Relaxed structures from a DFT study of these cases:
- tetrakis(dimethylamido)hafnium adsorbed on a full inhibitor layer of aniline (bound by aniline → C6H6N* + ½ H2; 4.3 per nm²) on bare NiAl(110)
- the reaction Hf(NMe2)4 → C8H23HfN4* + H* (by C-H scission; Hf(NMe2)4 = tetrakis(dimethylamido)hafnium) at a full inhibitor layer of aniline (bound by aniline → C6H6N* + ½ H2; 4.3 per nm²) on bare NiAl(110)
- the reaction [C6H6N]* + Hf(NMe2)4 → NMe2* + [C6H6N]Hf(NMe2)3 (Hf(NMe2)4 = tetrakis(dimethylamido)hafnium) at a full inhibitor layer of aniline (bound by aniline → C6H6N* + ½ H2; 4.3 per nm²) on bare NiAl(110)
- the reaction Hf(NMe2)4 → Hf(NMe2)3* + NMe2* (Hf(NMe2)4 = tetrakis(dimethylamido)hafnium) at a full inhibitor layer of aniline (bound by aniline → C6H6N* + ½ H2; 4.3 per nm²) on bare NiAl(110)
- tetrakis(dimethylamido)hafnium adsorbed on a full inhibitor layer of aniline (bound by aniline → C6H6N* + ½ H2; 4.3 per nm²), less one molecule per cell, on bare NiAl(110)
- the reaction Hf(NMe2)4 → C8H23HfN4* + H* (by C-H scission; Hf(NMe2)4 = tetrakis(dimethylamido)hafnium) at a full inhibitor layer of aniline (bound by aniline → C6H6N* + ½ H2; 4.3 per nm²), less one molecule per cell, on bare NiAl(110)
- the reaction [C6H6N]* + Hf(NMe2)4 → NMe2* + [C6H6N]Hf(NMe2)3 (Hf(NMe2)4 = tetrakis(dimethylamido)hafnium) at a full inhibitor layer of aniline (bound by aniline → C6H6N* + ½ H2; 4.3 per nm²), less one molecule per cell, on bare NiAl(110)
- the reaction Hf(NMe2)4 → Hf(NMe2)3* + NMe2* (Hf(NMe2)4 = tetrakis(dimethylamido)hafnium) at a full inhibitor layer of aniline (bound by aniline → C6H6N* + ½ H2; 4.3 per nm²), less one molecule per cell, on bare NiAl(110)

They can include metastable forms and reference structures, such as a clean host or a free molecule. Learned potentials proposed many of the starting structures, and made any amorphous part.

A slab (Al32C26H42HfN7Ni32), relaxed in r2SCAN+rVV10 with the first 32 atoms held:
140
Lattice="11.4299 0 0 -5.7149 8.0822 0 0 0 30" pbc="T T F"
Al 1.429 0 6
Al 4.286 0 6
Al 7.144 0 6
Al 10.001 0 6
Ni 0 2.021 6
Ni 2.857 2.021 6
Ni 5.715 2.021 6
Ni 8.572 2.021 6
Al -1.429 4.041 6
Al 1.429 4.041 6
Al 4.286 4.041 6
Al 7.144 4.041 6
Ni -2.857 6.062 6
Ni 0 6.062 6
Ni 2.857 6.062 6
Ni 5.715 6.062 6
Ni 0 0 8.021
Ni 2.857 0 8.021
Ni 5.715 0 8.021
Ni 8.572 0 8.021
Al -1.429 2.021 8.021
Al 1.429 2.021 8.021
Al 4.286 2.021 8.021
Al 7.144 2.021 8.021
Ni -2.857 4.041 8.021
Ni 0 4.041 8.021
Ni 2.858 4.041 8.021
Ni 5.715 4.041 8.021
Al -4.286 6.062 8.021
Al -1.429 6.062 8.021
Al 1.429 6.062 8.021
Al 4.286 6.062 8.021
Al 7.145 0.012 10
Ni 2.873 2.023 9.988
Ni 5.681 2.025 9.988
Al 1.423 4.026 10.042
Al 4.302 4.049 9.954
Ni 2.829 6.035 10.018
Ni -2.902 6.059 10.023
Ni 0.034 6.053 10.047
Al -1.425 8.062 9.96
Ni -0.027 2.021 10.129
Ni 8.612 2.014 10.098
Al -1.423 4.031 10.108
Al 7.165 4.019 10.076
Ni 5.739 6.042 10.096
Al -4.316 8.081 10.054
Al 4.313 8.073 10.055
Ni 2.948 0.015 11.855
Ni 8.527 0.019 11.914
Ni 3.002 4.008 11.897
Ni -0.021 8.066 11.884
Al 7.044 2 12.029
Ni 5.622 4.041 11.953
Ni 0.125 4.096 12.034
Al -1.473 6.071 11.972
Al 4.213 6.109 12.028
Al 1.493 2.005 12.054
Al 4.291 1.953 12.099
Ni 8.535 3.982 12.09
Ni 5.709 8.069 12.092
Al 7.173 5.992 12.221
Al 1.43 6.144 12.241
Al 10.023 1.973 12.284
H 4.271 3.795 12.941
N -4.869 7.028 13.726
N 0.887 5.022 13.796
N -1.94 2.921 13.891
H 1.709 4.451 13.979
H -4.247 7.782 14.012
H 7.995 0.709 14.122
H -1.304 3.672 14.14
H -1.496 6.258 14.372
H 6.878 4.613 14.786
H 1.16 2.383 14.868
C 5.874 6.509 14.859
H 3.472 1.161 15.031
C 8.022 1.329 15.016
C 8.8 2.495 15.027
C 0.42 5.491 15.033
H 10.383 0.173 15.151
C -0.812 6.136 15.206
C 6.142 5.214 15.31
H 3.588 2.856 15.539
C 4.92 7.274 15.538
C 3.435 1.834 15.899
C 1.084 2.038 15.899
H 6.741 0.002 16.074
C 7.328 0.908 16.137
H 2.208 4.876 16.056
C 8.871 3.21 16.237
C 1.234 5.339 16.171
H -1.971 4.121 16.278
H 0.102 1.961 16.355
C 5.473 4.698 16.413
C -1.2 6.618 16.449
H -2.169 7.097 16.543
H 4.258 1.574 16.566
N 2.147 1.712 16.588
H 5.707 3.692 16.74
C 4.266 6.764 16.653
C 4.537 5.469 17.092
H 3.517 7.37 17.149
C 7.415 1.615 17.331
C 8.194 2.769 17.366
C 0.849 5.839 17.405
C -0.377 6.481 17.561
H -4.63 6.977 17.763
H 4.008 5.056 17.947
H -3.408 5.754 18.1
H 6.906 1.26 18.22
H 1.529 5.75 18.247
H 8.268 3.341 18.286
H -0.887 3.273 18.377
H -0.678 6.881 18.52
C -4.048 6.511 18.572
Hf 2.041 1.306 18.737
H 0.796 3.598 18.741
H 4.742 1.357 18.815
H 5.202 3.053 19
H 9.6 1.006 19.092
C -0.1 3.079 19.113
H 6.664 5.993 19.224
N 0.162 1.659 19.276
N -3.271 7.5 19.301
C 4.66 2.227 19.483
N 3.268 2.555 19.734
C 10.462 0.903 19.762
H 5.005 7.926 19.826
H -0.377 3.559 20.063
H -1.899 6.109 20.104
H 3.619 4.565 20.281
H 5.194 1.966 20.408
C -2.553 6.935 20.418
C 3.119 3.658 20.652
H 10.156 1.245 20.761
H 2.064 3.89 20.804
H -1.937 7.695 20.903
H -3.245 6.528 21.17
H 3.557 3.424 21.633

A slab (Al32C26H42HfN7Ni32), relaxed in r2SCAN+rVV10 with the first 32 atoms held:
140
Lattice="11.4299 0 0 -5.7149 8.0822 0 0 0 30" pbc="T T F"
Al 1.429 0 6
Al 4.286 0 6
Al 7.144 0 6
Al 10.001 0 6
Ni 0 2.021 6
Ni 2.857 2.021 6
Ni 5.715 2.021 6
Ni 8.572 2.021 6
Al -1.429 4.041 6
Al 1.429 4.041 6
Al 4.286 4.041 6
Al 7.144 4.041 6
Ni -2.857 6.062 6
Ni 0 6.062 6
Ni 2.857 6.062 6
Ni 5.715 6.062 6
Ni 0 0 8.021
Ni 2.857 0 8.021
Ni 5.715 0 8.021
Ni 8.572 0 8.021
Al -1.429 2.021 8.021
Al 1.429 2.021 8.021
Al 4.286 2.021 8.021
Al 7.144 2.021 8.021
Ni -2.857 4.041 8.021
Ni 0 4.041 8.021
Ni 2.858 4.041 8.021
Ni 5.715 4.041 8.021
Al -4.286 6.062 8.021
Al -1.429 6.062 8.021
Al 1.429 6.062 8.021
Al 4.286 6.062 8.021
Al 7.13 0.009 10.003
Ni 2.875 2.002 9.999
Ni 5.676 2.036 9.991
Al 1.462 4.01 9.985
Al 4.274 4.052 9.98
Ni 0.035 6.04 10.019
Ni 2.803 6.053 10.03
Al -1.409 8.048 9.97
Ni -0.015 1.998 10.09
Ni 8.594 2.014 10.077
Al -1.434 4.021 10.074
Al 7.151 4.018 10.083
Ni -2.88 6.04 10.079
Ni 5.737 6.035 10.092
Al -4.3 8.062 10.057
Al 4.299 8.065 10.054
Ni 0.175 4.095 11.861
Ni 0 8.039 11.908
Ni -2.738 8.081 11.857
Ni 2.774 8.06 11.907
Ni 2.902 4.048 11.96
Ni 5.587 4.025 11.963
Al -1.405 6.037 12.048
Al 4.214 6.099 12.012
Al 1.47 2.031 12.083
Al 4.283 1.951 12.095
Al 7.051 1.986 12.051
Ni 8.56 3.986 12.068
Ni 5.725 8.06 12.055
Al 10.005 1.925 12.23
Al 7.15 5.947 12.257
Al 1.409 6.078 12.616
H 4.246 3.77 12.933
N -1.888 3.043 13.731
N -4.799 7.121 13.698
H -1.184 3.764 13.883
H -4.09 7.839 13.853
H 8.112 0.882 14.515
N 1.624 6.022 14.502
H -0.843 7.073 14.511
H 2.561 5.732 14.772
C 8.795 2.893 14.91
H 1.34 3.525 14.918
C 5.908 6.954 14.902
H 6.102 4.814 14.982
H -0.234 0.962 15.058
H 3.446 1.624 15.231
C 8.067 1.73 15.193
H 3.635 3.374 15.411
C 5.711 5.697 15.479
C -0.412 6.911 15.494
C 11.113 0.001 15.557
H -2.118 4.858 15.624
C 0.888 6.365 15.597
C -2.664 3.944 15.84
C 1.15 3.077 15.895
C 3.416 2.45 15.951
H 0.141 3.117 16.301
C 7.319 1.639 16.36
H -2.115 7.706 16.498
H 6.769 0.731 16.563
N 2.092 2.511 16.582
C -1.112 7.305 16.622
H 4.196 2.273 16.694
C 5.068 5.594 16.709
C 4.76 7.974 16.781
C 1.403 6.202 16.905
C 8.024 3.837 17.005
H 2.388 5.767 17.015
H 4.955 4.613 17.157
H 10.066 0.78 17.25
C 7.294 2.684 17.276
C 4.606 6.723 17.374
H 8 4.673 17.694
C -0.553 7.216 17.896
H -4.258 7.272 17.884
C 0.718 6.657 18.017
H 6.723 2.595 18.193
H 4.108 6.632 18.333
H -1.368 3.695 18.363
H 0.291 4.251 18.546
Hf 1.823 2.029 18.734
H -2.979 6.403 18.738
H -1.089 7.585 18.76
C -3.825 7.087 18.872
C -0.501 3.664 19.032
H 1.181 6.571 18.996
H 4.571 2.233 19.06
H 9.434 1.454 19.331
N -0.066 2.301 19.286
H 4.901 3.96 19.273
N 2.327 0.237 19.503
H -4.591 6.574 19.473
C 4.354 3.104 19.693
N 2.925 3.357 19.766
C 10.356 1.488 19.927
H -0.761 4.192 19.962
H 10.721 0.467 20.055
H 3.084 5.397 20.279
C 2.615 4.468 20.635
H 4.778 2.889 20.684
H 1.538 4.63 20.685
H -1.92 7.388 20.711
C -2.778 8.07 20.794
H -1.336 1.888 20.916
H 3.281 0.919 21.247
H -3.496 7.603 21.483
H 2.982 4.29 21.656

A slab (Al32C18H18N3Ni32), relaxed in r2SCAN+rVV10 with the first 32 atoms held:
103
Lattice="11.4299 0 0 -5.7149 8.0822 0 0 0 25" pbc="T T F"
Al 1.429 0 6
Al 4.286 0 6
Al 7.144 0 6
Al 10.001 0 6
Ni 0 2.021 6
Ni 2.857 2.021 6
Ni 5.715 2.021 6
Ni 8.572 2.021 6
Al -1.429 4.041 6
Al 1.429 4.041 6
Al 4.286 4.041 6
Al 7.144 4.041 6
Ni -2.857 6.062 6
Ni 0 6.062 6
Ni 2.857 6.062 6
Ni 5.715 6.062 6
Ni 0 0 8.021
Ni 2.857 0 8.021
Ni 5.715 0 8.021
Ni 8.572 0 8.021
Al -1.429 2.021 8.021
Al 1.429 2.021 8.021
Al 4.286 2.021 8.021
Al 7.144 2.021 8.021
Ni -2.857 4.041 8.021
Ni 0 4.041 8.021
Ni 2.858 4.041 8.021
Ni 5.715 4.041 8.021
Al -4.286 6.062 8.021
Al -1.429 6.062 8.021
Al 1.429 6.062 8.021
Al 4.286 6.062 8.021
Al 7.133 0.017 10.007
Ni 2.862 2.007 9.98
Ni 5.687 2.032 9.978
Al -1.434 4.031 10.05
Al 1.446 4.02 9.978
Al 4.279 4.05 9.996
Ni 0.035 6.052 10.048
Ni 2.804 6.07 10.023
Al -1.415 8.07 9.974
Ni -0.021 1.998 10.097
Ni 8.607 2.014 10.08
Al 7.167 4.022 10.07
Ni -2.878 6.044 10.067
Ni 5.739 6.048 10.089
Al -4.301 8.07 10.055
Al 4.307 8.062 10.067
Ni 0.118 4.096 11.845
Ni 2.962 0.04 11.85
Ni 5.697 0.002 11.899
Ni 8.504 0.005 11.902
Ni 2.861 4.049 11.879
Ni 5.655 4.051 11.909
Al 1.475 2.044 12.095
Al 4.274 2.044 12.135
Al 7.057 2.013 12.059
Ni -2.807 4.034 12.065
Al -1.432 6.094 12.057
Al 4.204 6.061 12.051
Ni -5.679 8.069 12.077
Al 7.18 5.991 12.245
Al 10.016 1.935 12.261
Al 1.42 6.118 12.493
N -1.943 3.094 13.706
N -4.878 7.053 13.719
H -1.211 3.754 13.964
H -4.2 7.732 14.054
N 1.29 5.684 14.308
H 5.748 4.582 14.407
H -0.408 7.731 14.352
H 8.3 0.807 14.549
H 1.924 4.937 14.575
C 5.681 6.699 14.79
C 8.67 2.91 14.86
C 5.305 5.372 15.007
C 8.1 1.674 15.171
C -0.459 7.091 15.228
C 0.427 6.001 15.33
H -0.26 0.645 15.463
H -2.532 4.957 15.474
C 5.182 7.691 15.641
C 8.459 3.994 15.717
C 4.42 5.051 16.032
H 3.717 0.173 16.142
H 4.148 4.012 16.184
C 7.322 1.536 16.318
C -1.339 7.399 16.255
C 0.389 5.246 16.521
H 6.901 0.568 16.555
H 1.058 4.397 16.623
C 4.323 7.361 16.677
C 7.692 3.846 16.86
C 3.925 6.04 16.87
C 7.113 2.617 17.164
H 9.655 0.062 17.32
C -1.357 6.652 17.428
H 7.538 4.701 17.507
C -0.48 5.575 17.548
H 3.234 5.792 17.666
H 6.509 2.5 18.056
H -2.035 6.903 18.233
H -0.484 4.975 18.451

A slab (Al32C26H42HfN7Ni32), relaxed in r2SCAN+rVV10 with the first 32 atoms held:
140
Lattice="11.4299 0 0 -5.7149 8.0822 0 0 0 30" pbc="T T F"
Al 1.429 0 6
Al 4.286 0 6
Al 7.144 0 6
Al 10.001 0 6
Ni 0 2.021 6
Ni 2.857 2.021 6
Ni 5.715 2.021 6
Ni 8.572 2.021 6
Al -1.429 4.041 6
Al 1.429 4.041 6
Al 4.286 4.041 6
Al 7.144 4.041 6
Ni -2.857 6.062 6
Ni 0 6.062 6
Ni 2.857 6.062 6
Ni 5.715 6.062 6
Ni 0 0 8.021
Ni 2.857 0 8.021
Ni 5.715 0 8.021
Ni 8.572 0 8.021
Al -1.429 2.021 8.021
Al 1.429 2.021 8.021
Al 4.286 2.021 8.021
Al 7.144 2.021 8.021
Ni -2.857 4.041 8.021
Ni 0 4.041 8.021
Ni 2.858 4.041 8.021
Ni 5.715 4.041 8.021
Al -4.286 6.062 8.021
Al -1.429 6.062 8.021
Al 1.429 6.062 8.021
Al 4.286 6.062 8.021
Al 7.149 0.022 10.002
Ni 2.873 2.022 10.003
Ni 5.708 2.009 9.955
Al 1.439 4.049 10.008
Al 4.324 4.061 9.969
Ni 0.049 6.087 10.032
Ni 5.738 6.09 10.04
Al 4.271 8.074 9.984
Al 1.444 0.003 10.094
Ni -0.057 2.034 10.055
Ni 8.595 2.039 10.062
Al -1.436 4.07 10.054
Al 7.155 4.065 10.099
Ni -2.914 6.055 10.056
Ni 2.845 6.063 10.053
Al -1.474 8.081 10.053
Ni 2.988 4.048 11.845
Ni 5.751 0.02 11.901
Ni 8.553 0.06 11.907
Ni 11.298 0.121 11.933
Ni 5.63 4.051 11.925
Ni 0.074 4.155 11.913
Al 1.42 2.077 11.987
Al 7.064 2.051 12.035
Ni -2.789 4.062 12.047
Al -1.434 6.142 11.96
Al 4.323 2.036 12.052
Al 4.341 6.131 12.109
Ni 2.872 0.064 12.163
Al -1.439 2.055 12.264
Al 1.475 6.172 12.299
H 1.705 4.147 13.7
N -1.935 3.09 13.828
N 1.118 4.981 13.789
Al 0.707 0.14 13.968
H -1.25 3.808 14.045
N -3.162 8.046 14.245
H -3.18 5.943 14.288
H 8.021 0.886 14.427
H 2.943 2.019 14.54
H 6.428 5.674 14.839
H -1.698 6.684 14.895
C -2.785 6.789 14.859
C 3.157 1.055 15.008
C 8.726 2.857 14.97
H 4.25 0.942 15.05
C 0.697 5.061 15.108
H 0.516 7.187 15.122
C 7.969 1.688 15.159
H 5.364 3.527 15.177
H 0.838 2.941 15.44
C 5.544 5.632 15.46
C 4.939 4.399 15.659
C 0.408 6.287 15.72
H 10.647 0.709 15.841
N 5.657 8.064 15.823
C 0.603 3.898 15.9
H -2.092 4.686 15.907
H -3.152 6.706 15.905
H 2.764 1.082 16.034
C 8.698 3.819 15.993
C 4.996 6.795 16.011
C 7.139 1.566 16.269
H 6.545 0.67 16.38
C 3.806 4.306 16.453
H 3.33 3.347 16.622
C 3.828 6.697 16.782
C 3.256 5.453 17.01
C 7.883 3.68 17.1
C 0.032 6.341 17.055
H 3.341 7.594 17.149
C 7.067 2.56 17.235
C 0.231 3.963 17.229
H -0.146 7.305 17.516
H 2.361 5.386 17.611
H 4.092 1.367 17.744
H 9.726 1.742 17.689
H -2.188 7.774 17.721
H 0.183 3.052 17.812
H 7.883 4.468 17.844
C -0.073 5.186 17.825
Hf -5.078 7.923 18.041
H 6.401 2.453 18.084
C 3.523 0.615 18.309
H 5.291 5.053 18.423
N 2.167 1.043 18.596
C 9.635 1.527 18.757
H 8.632 1.111 18.916
H -0.365 5.24 18.867
H 2.652 3.061 19.021
H 4.08 0.414 19.238
N 10.657 0.615 19.226
N 6.835 6.299 19.161
H -1.751 2.494 19.279
C 5.923 5.174 19.302
H 6.477 4.236 19.442
C 2.173 2.188 19.487
H 1.156 2.464 19.766
H -2.963 5.347 20.105
H 5.274 5.299 20.182
C -3.593 6.244 20.208
H -2.949 7.121 20.191
H 2.732 1.961 20.407
C 10.481 0.316 20.632
H 3.786 7.936 20.819
H 5.542 7.719 20.986
H 10.528 1.235 21.235
H -4.062 6.189 21.203

A slab (Al32C14H18N3Ni32), relaxed in r2SCAN+rVV10 with the first 32 atoms held:
99
Lattice="11.4299 0 0 -5.7149 8.0822 0 0 0 30" pbc="T T F"
Al 1.429 0 6
Al 4.286 0 6
Al 7.144 0 6
Al 10.001 0 6
Ni 0 2.021 6
Ni 2.857 2.021 6
Ni 5.715 2.021 6
Ni 8.572 2.021 6
Al -1.429 4.041 6
Al 1.429 4.041 6
Al 4.286 4.041 6
Al 7.144 4.041 6
Ni -2.857 6.062 6
Ni 0 6.062 6
Ni 2.857 6.062 6
Ni 5.715 6.062 6
Ni 0 0 8.021
Ni 2.857 0 8.021
Ni 5.715 0 8.021
Ni 8.572 0 8.021
Al -1.429 2.021 8.021
Al 1.429 2.021 8.021
Al 4.286 2.021 8.021
Al 7.144 2.021 8.021
Ni -2.857 4.041 8.021
Ni 0 4.041 8.021
Ni 2.858 4.041 8.021
Ni 5.715 4.041 8.021
Al -4.286 6.062 8.021
Al -1.429 6.062 8.021
Al 1.429 6.062 8.021
Al 4.286 6.062 8.021
Al 7.141 0.021 10.004
Ni 2.869 2.012 9.979
Ni 5.688 2.02 9.979
Al 1.427 4.035 10.007
Al 4.303 4.049 9.963
Ni 2.82 6.065 10.004
Al -1.429 8.068 9.972
Al 1.404 0 10.058
Ni -0.034 2.03 10.131
Ni 8.61 2.02 10.093
Al -1.423 4.042 10.093
Al 7.165 4.02 10.062
Ni -2.908 6.041 10.062
Ni 0.031 6.062 10.055
Ni 5.749 6.063 10.08
Al 4.319 8.078 10.067
Ni 2.957 4.013 11.837
Ni 2.946 0.037 11.863
Ni 5.68 0 11.891
Ni 8.527 0.031 11.907
Ni 5.66 4.047 11.9
Al 1.487 2.024 12.044
Ni 0.146 4.092 11.983
Al -1.471 6.096 12.018
Al 4.215 6.069 12.002
Al 4.297 2.029 12.142
Al 7.049 2.006 12.054
Ni 8.556 4.049 12.079
Ni -5.672 8.077 12.126
Al 10.024 1.97 12.271
Al 7.131 6.01 12.304
Al 1.449 6.161 12.256
N -2.063 3.057 13.718
N 0.928 5.032 13.734
N 6.443 7.042 13.809
H 1.645 4.337 13.935
H 2.535 0.049 14.079
H -1.406 3.756 14.052
H 4.772 5.778 14.245
H 8.686 0.593 14.534
H -0.286 7.328 14.466
C 5.435 6.501 14.732
C -4.051 7.798 14.653
C 8.517 2.717 14.807
C 0.218 5.286 14.93
H 1.177 0.601 15.082
C 8.241 1.386 15.128
C -0.385 6.523 15.188
H 4.825 7.303 15.16
H -3.243 4.764 15.343
H 5.925 5.957 15.549
H -3.693 7.167 15.477
C 7.962 3.731 15.593
H 0.59 3.319 15.714
C 0.133 4.285 15.91
C 7.416 1.08 16.206
H 7.215 0.042 16.442
C -1.045 6.744 16.392
H -1.477 7.721 16.578
C 7.149 3.42 16.671
C 6.864 2.092 16.979
C -0.525 4.516 17.108
H 6.734 4.218 17.277
C -1.122 5.749 17.357
H 6.226 1.85 17.82
H -0.582 3.724 17.846
H -1.638 5.927 18.292

A molecule (C12H24HfN4), relaxed in r2SCAN+rVV10:
41
C12H24HfN4
N 0.248 -0.588 -1.384
C -0.626 -1.636 -1.622
C -0.494 -2.465 -2.749
C -1.372 -3.515 -2.973
C -2.409 -3.777 -2.084
C -2.554 -2.962 -0.967
C -1.682 -1.909 -0.735
H 0.908 -0.505 -2.151
H 0.313 -2.274 -3.45
H -1.242 -4.135 -3.852
H -3.092 -4.598 -2.261
H -3.36 -3.144 -0.265
H -1.823 -1.267 0.13
Hf 0.503 0.704 0.239
C 2.789 0.178 2.384
N 1.577 -0.195 1.695
C 1.129 -1.532 2.035
H 3.099 1.183 2.093
H 2.651 0.171 3.474
H 3.615 -0.514 2.159
H 0.214 -1.793 1.487
H 0.905 -1.624 3.108
H 1.879 -2.295 1.782
C 1.161 3.765 -0.439
N 1.474 2.357 -0.387
C 2.765 2.045 -0.972
H 0.183 3.951 0.008
H 1.141 4.14 -1.472
H 1.901 4.363 0.111
H 3.586 2.563 -0.456
H 2.977 0.968 -0.898
H 2.815 2.314 -2.036
C -1.937 0.915 2.278
N -1.307 1.154 1.001
C -2.217 1.732 0.028
H -1.221 0.476 2.975
H -2.315 1.846 2.723
H -2.793 0.23 2.186
H -1.717 1.865 -0.941
H -3.091 1.089 -0.149
H -2.582 2.719 0.345
